Relaxed structures: F-43m ZnS(111)B on P63/m Si3N4(0001)

4 cells of ZnS(111)B on 1 of Si3N4(0001), with [10-1] along [11-20]; the film is strained by +0.0% and +0.0% in the plane and +0.0% along its normal. The learned potential PET-MAD placed the film on the substrate, for up to three pairs of terminations. DFT then relaxed up to 6 Å on each side of the interface, with the rest of the substrate held and the rest of the film rigid, and the same atoms of each slab alone.

The interface (52 N, 32 S, 39 Si and 32 Zn atoms), relaxed in r2SCAN+rVV10:
155
Lattice="7.5971 0 0 -3.7985 6.5793 0 0 0 56" pbc="T T F"
N -0.004 4.39 7.132
N 5.223 0.261 7.325
N 1.411 1.934 7.332
N 4.756 4.396 7.329
Si 0.042 2.711 7.598
Si -1.481 5.187 7.601
Si 1.431 5.266 7.596
Si 5.189 1.178 8.73
Si 2.226 1.498 8.732
Si 3.978 3.906 8.732
N 3.799 2.194 8.788
N -1.04 2.274 8.828
N 2.345 4.546 8.829
N -1.315 6.343 8.831
N -0.002 4.386 10.249
N 5.251 0.237 10.251
N 1.377 1.915 10.251
Si -0.185 2.654 10.303
N 4.764 4.431 10.252
Si 1.59 5.095 10.305
Si -1.41 5.412 10.305
Si 5.178 1.157 11.714
Si 2.211 1.518 11.714
N -1.023 2.185 11.728
N 3.799 2.193 11.718
Si 4.006 3.905 11.714
N 2.416 4.599 11.728
N -1.394 6.373 11.729
N 5.205 0.201 13.17
N 1.37 1.972 13.17
Si -0.215 2.672 13.17
N 0 4.386 13.17
N 4.821 4.407 13.17
Si 1.592 5.057 13.17
Si -1.377 5.43 13.17
Si 5.176 1.149 14.621
Si 2.206 1.522 14.621
N -1.022 2.172 14.621
N 3.799 2.193 14.621
Si 4.014 3.907 14.621
N 2.428 4.608 14.621
N -1.406 6.378 14.621
N 5.205 0.201 16.073
N 1.37 1.972 16.073
Si -0.215 2.672 16.073
N 0 4.386 16.073
N 4.821 4.407 16.073
Si 1.592 5.057 16.073
Si -1.377 5.43 16.073
Si 5.176 1.149 17.524
Si 2.206 1.522 17.524
N -1.022 2.172 17.524
N 3.799 2.193 17.524
Si 4.014 3.907 17.524
N 2.428 4.608 17.524
N -1.406 6.378 17.524
N 5.205 0.201 18.975
N 1.37 1.972 18.975
Si -0.215 2.672 18.975
N 0 4.386 18.975
N 4.821 4.407 18.975
Si 1.592 5.057 18.975
Si -1.377 5.43 18.975
Si 5.18 1.168 20.402
Si 2.21 1.506 20.428
N -1.015 2.185 20.427
N 3.795 2.193 20.411
Si 3.994 3.908 20.415
N 2.41 4.605 20.439
N -1.41 6.362 20.446
N 5.213 0.225 21.834
N 1.389 1.943 21.882
Si -0.178 2.673 21.871
N -0.001 4.393 21.896
N 4.774 4.399 21.862
Si 1.582 5.088 21.895
Si -1.416 5.399 21.905
Si 5.216 1.181 23.262
N -0.972 2.191 23.33
N 3.769 2.18 23.316
Si 3.944 3.921 23.322
Si 2.19 1.446 23.364
N 2.403 4.716 23.403
N -1.494 6.295 23.41
N 5.11 0.396 24.736
Si -0.058 2.702 24.735
N 4.836 4.12 24.728
N 1.437 1.97 24.77
N 0.022 4.423 24.838
Si -1.512 5.216 24.805
Si 1.499 5.327 24.799
Zn 4.478 2.263 25.462
Zn 1.731 1.494 26.672
S -0.485 2.293 26.93
S 2.03 5.234 27.005
S -1.754 5.785 26.96
S 3.723 2.198 27.535
Zn 5.565 0.812 27.949
Zn -0.006 4.409 27.888
Zn 4.06 4.476 27.89
S 1.909 1.102 30.047
S 5.746 1.02 30.211
S 0.045 4.383 30.157
S 3.876 4.43 30.184
Zn 3.727 0.041 30.935
Zn 1.97 3.212 30.912
Zn -1.856 3.254 30.927
Zn 0.134 0.043 30.967
S -1.857 3.277 33.258
S 1.941 3.277 33.258
S -3.757 6.567 33.258
S 0.042 6.567 33.258
Zn 0.042 2.181 34.034
Zn 3.841 2.181 34.034
Zn -1.857 5.47 34.034
Zn 1.941 5.47 34.034
S 0.042 2.181 36.36
S 3.841 2.181 36.36
S -1.857 5.47 36.36
S 1.941 5.47 36.36
Zn 1.941 1.084 37.136
Zn 5.74 1.084 37.136
Zn 0.042 4.374 37.136
Zn 3.841 4.374 37.136
S 1.941 1.084 39.462
S 5.74 1.084 39.462
S 0.042 4.374 39.462
S 3.841 4.374 39.462
Zn -1.857 3.277 40.238
Zn 1.941 3.277 40.238
Zn -3.757 6.567 40.238
Zn 0.042 6.567 40.238
S -1.857 3.277 42.564
S 1.941 3.277 42.564
S -3.757 6.567 42.564
S 0.042 6.567 42.564
Zn 0.042 2.181 43.34
Zn 3.841 2.181 43.34
Zn -1.857 5.47 43.34
Zn 1.941 5.47 43.34
S 0.043 2.183 45.659
S 3.832 2.184 45.659
S -1.86 5.47 45.673
S 1.938 5.465 45.659
Zn 5.736 1.085 46.383
Zn 1.938 1.098 46.482
Zn 0.052 4.366 46.484
Zn 3.825 4.368 46.483
S 5.732 1.082 48.762
S 1.934 1.243 48.804
S 0.172 4.292 48.806
S 3.694 4.292 48.804
Zn -1.865 3.41 48.903
Zn -3.648 6.497 48.904
Zn -0.082 6.498 48.906

The strained slab of F-43m ZnS(111)B alone (32 S and 32 Zn atoms), relaxed in r2SCAN+rVV10:
64
Lattice="7.5971 0 0 -3.7985 6.5793 0 0 0 35.84" pbc="T T F"
Zn -1.862 3.279 6.571
S 1.939 5.47 7.288
S -0.024 2.217 7.373
S 3.898 2.216 7.374
S -1.86 5.4 7.375
Zn 1.936 1.085 8.018
Zn 5.736 0.928 8.273
Zn 0.175 4.453 8.273
Zn 3.702 4.452 8.275
S 1.941 1.081 10.393
S 5.74 1.077 10.571
S 0.046 4.372 10.57
S 3.837 4.372 10.571
Zn 1.942 3.249 11.295
Zn -1.857 3.273 11.298
Zn -3.735 6.575 11.295
Zn 0.021 6.575 11.295
S -1.853 3.268 13.622
S 1.945 3.268 13.622
S -3.753 6.558 13.622
S 0.046 6.558 13.622
Zn 0.046 2.172 14.398
Zn 3.845 2.172 14.398
Zn -1.853 5.461 14.398
Zn 1.945 5.461 14.398
S 0.046 2.172 16.724
S 3.845 2.172 16.724
S -1.853 5.461 16.724
S 1.945 5.461 16.724
Zn 1.945 1.075 17.5
Zn 5.744 1.075 17.5
Zn 0.046 4.365 17.5
Zn 3.845 4.365 17.5
S 1.945 1.075 19.826
S 5.744 1.075 19.826
S 0.046 4.365 19.826
S 3.845 4.365 19.826
Zn -1.853 3.268 20.602
Zn 1.945 3.268 20.602
Zn -3.753 6.558 20.602
Zn 0.046 6.558 20.602
S -1.853 3.268 22.928
S 1.945 3.268 22.928
S -3.753 6.558 22.928
S 0.046 6.558 22.928
Zn 0.046 2.172 23.703
Zn 3.845 2.172 23.703
Zn -1.853 5.461 23.703
Zn 1.945 5.461 23.703
S 0.047 2.174 26.023
S 3.836 2.175 26.022
S -1.856 5.461 26.037
S 1.942 5.456 26.022
Zn 5.74 1.076 26.747
Zn 1.942 1.089 26.846
Zn 0.056 4.357 26.848
Zn 3.829 4.359 26.847
S 5.736 1.074 29.126
S 1.938 1.234 29.168
S 0.176 4.284 29.17
S 3.698 4.283 29.168
Zn -1.861 3.401 29.267
Zn -3.644 6.489 29.268
Zn -0.078 6.489 29.269

The interface (52 N, 32 S, 39 Si and 32 Zn atoms), relaxed in r2SCAN+rVV10:
155
Lattice="7.5971 0 0 -3.7985 6.5793 0 0 0 57.6" pbc="T T F"
N -0.004 4.39 7.243
N 5.223 0.261 7.436
N 1.411 1.934 7.442
N 4.756 4.396 7.44
Si 0.042 2.711 7.709
Si -1.481 5.187 7.711
Si 1.431 5.266 7.706
Si 5.189 1.178 8.841
Si 2.226 1.498 8.842
Si 3.978 3.906 8.843
N 3.799 2.194 8.899
N -1.04 2.274 8.939
N 2.345 4.546 8.94
N -1.315 6.343 8.941
N 5.251 0.237 10.361
N 1.377 1.915 10.362
Si -0.185 2.654 10.413
N -0.002 4.386 10.36
N 4.764 4.431 10.363
Si 1.59 5.095 10.415
Si -1.41 5.412 10.415
Si 5.178 1.157 11.824
Si 2.211 1.518 11.824
N -1.023 2.185 11.838
N 3.799 2.193 11.829
Si 4.006 3.905 11.825
N 2.416 4.599 11.838
N -1.394 6.373 11.839
N 5.205 0.201 13.28
N 1.37 1.972 13.28
Si -0.215 2.672 13.28
N 0 4.386 13.28
N 4.821 4.407 13.28
Si 1.592 5.057 13.28
Si -1.377 5.43 13.28
Si 5.176 1.149 14.732
Si 2.206 1.522 14.732
N -1.022 2.172 14.732
N 3.799 2.193 14.732
Si 4.014 3.907 14.732
N 2.428 4.608 14.732
N -1.406 6.378 14.732
N 5.205 0.201 16.183
N 1.37 1.972 16.183
Si -0.215 2.672 16.183
N 0 4.386 16.183
N 4.821 4.407 16.183
Si 1.592 5.057 16.183
Si -1.377 5.43 16.183
Si 5.176 1.149 17.634
Si 2.206 1.522 17.634
N -1.022 2.172 17.634
N 3.799 2.193 17.634
Si 4.014 3.907 17.634
N 2.428 4.608 17.634
N -1.406 6.378 17.634
N 5.205 0.201 19.086
N 1.37 1.972 19.086
Si -0.215 2.672 19.086
N 0 4.386 19.086
N 4.821 4.407 19.086
Si 1.592 5.057 19.086
Si -1.377 5.43 19.086
N -1.021 2.165 20.527
N 2.434 4.612 20.526
N -1.413 6.381 20.526
Si 5.175 1.145 20.551
Si 2.203 1.526 20.55
N 3.799 2.193 20.567
Si 4.019 3.909 20.551
N 5.205 0.207 22.011
N 1.376 1.969 22.01
Si -0.211 2.67 21.963
N 0 4.386 21.96
N 4.816 4.404 22.01
Si 1.592 5.062 21.962
Si -1.381 5.427 21.963
N -1.071 2.206 23.393
N 2.424 4.549 23.393
N -1.353 6.404 23.393
Si 5.169 1.136 23.506
Si 2.198 1.535 23.506
Si 4.029 3.908 23.505
N 3.799 2.193 23.592
Si -0.191 2.687 24.765
N 0 4.386 24.785
Si 1.567 5.07 24.765
Si -1.376 5.402 24.765
N 5.299 0.16 24.904
N 1.288 1.91 24.904
N 4.809 4.508 24.904
Zn 5.276 0.49 26.839
Zn 1.585 1.767 26.839
S -1.04 2.45 26.753
Zn 4.537 4.325 26.839
S 2.199 4.452 26.752
S -1.157 6.256 26.753
Zn 0.001 4.387 27.565
S 5.566 0.886 29.31
S 1.785 1.316 29.31
S 4.048 4.376 29.31
S 0.001 4.386 29.779
Zn 0.002 0 30.142
Zn 3.601 0.091 30.214
Zn 5.719 3.071 30.214
Zn 2.08 3.415 30.214
S -1.898 3.289 32.524
S 1.901 3.289 32.524
S -3.797 6.578 32.524
S 0.001 6.578 32.524
Zn 0.001 2.192 33.3
Zn 3.8 2.192 33.3
Zn -1.898 5.482 33.3
Zn 1.901 5.482 33.3
S 0.001 2.192 35.626
S 3.8 2.192 35.626
S -1.898 5.482 35.626
S 1.901 5.482 35.626
Zn 1.901 1.096 36.401
Zn 5.699 1.096 36.401
Zn 0.001 4.385 36.401
Zn 3.8 4.385 36.401
S 1.901 1.096 38.728
S 5.699 1.096 38.728
S 0.001 4.385 38.728
S 3.8 4.385 38.728
Zn -1.898 3.289 39.503
Zn 1.901 3.289 39.503
Zn -3.797 6.578 39.503
Zn 0.001 6.578 39.503
S -1.898 3.289 41.83
S 1.901 3.289 41.83
S -3.797 6.578 41.83
S 0.001 6.578 41.83
Zn 0.001 2.192 42.605
Zn 3.8 2.192 42.605
Zn -1.898 5.482 42.605
Zn 1.901 5.482 42.605
S 0.065 2.155 44.944
S 3.732 2.156 44.945
S 1.896 5.481 44.885
S -1.899 5.557 44.944
Zn 5.697 1.111 45.581
Zn -0.015 4.377 45.585
Zn 3.809 4.38 45.581
Zn 1.9 1.095 46.071
S 5.692 1.099 47.887
S -0.009 4.383 47.89
S 3.797 4.384 47.887
Zn 5.692 3.288 48.108
S 1.899 1.095 48.51
Zn 1.894 3.56 48.995
Zn 0.224 6.447 48.986
Zn 3.554 6.443 48.99
S 1.889 5.484 50.427

The strained slab of F-43m ZnS(111)B alone (32 S and 32 Zn atoms), relaxed in r2SCAN+rVV10:
64
Lattice="7.5971 0 0 -3.7985 6.5793 0 0 0 38.4" pbc="T T F"
S -0.041 2.174 7.086
S 3.838 2.173 7.086
S 1.899 5.534 7.086
Zn 5.697 1.101 7.979
Zn 1.898 1.56 8.026
Zn 0.399 4.16 8.025
Zn 3.399 4.16 8.025
S 1.901 1.077 10.291
S 5.699 1.097 10.321
S -0.015 4.396 10.292
S 3.817 4.396 10.291
Zn 3.818 0.011 11.072
Zn 7.58 0.011 11.072
Zn 1.901 3.29 11.087
Zn 5.7 3.269 11.072
S -1.893 3.284 13.4
S 1.905 3.284 13.4
S -3.793 6.574 13.4
S 0.006 6.574 13.4
Zn 0.006 2.188 14.176
Zn 3.804 2.188 14.176
Zn -1.893 5.477 14.176
Zn 1.905 5.477 14.176
S 0.006 2.188 16.502
S 3.804 2.188 16.502
S -1.893 5.477 16.502
S 1.905 5.477 16.502
Zn 1.905 1.091 17.277
Zn 5.704 1.091 17.277
Zn 0.006 4.381 17.277
Zn 3.804 4.381 17.277
S 1.905 1.091 19.604
S 5.704 1.091 19.604
S 0.006 4.381 19.604
S 3.804 4.381 19.604
Zn -1.893 3.284 20.379
Zn 1.905 3.284 20.379
Zn -3.793 6.574 20.379
Zn 0.006 6.574 20.379
S -1.893 3.284 22.706
S 1.905 3.284 22.706
S -3.793 6.574 22.706
S 0.006 6.574 22.706
Zn 0.006 2.188 23.481
Zn 3.804 2.188 23.481
Zn -1.893 5.477 23.481
Zn 1.905 5.477 23.481
S 0.07 2.151 25.82
S 3.736 2.151 25.821
S 1.901 5.476 25.761
S -1.894 5.552 25.821
Zn 5.702 1.106 26.458
Zn -0.011 4.372 26.461
Zn 3.813 4.375 26.457
Zn 1.904 1.091 26.947
S 5.696 1.095 28.764
S -0.004 4.378 28.766
S 3.801 4.38 28.763
Zn 5.697 3.284 28.984
S 1.904 1.091 29.386
Zn 1.898 3.556 29.871
Zn 0.228 6.443 29.862
Zn 3.559 6.438 29.866
S 1.894 5.48 31.303
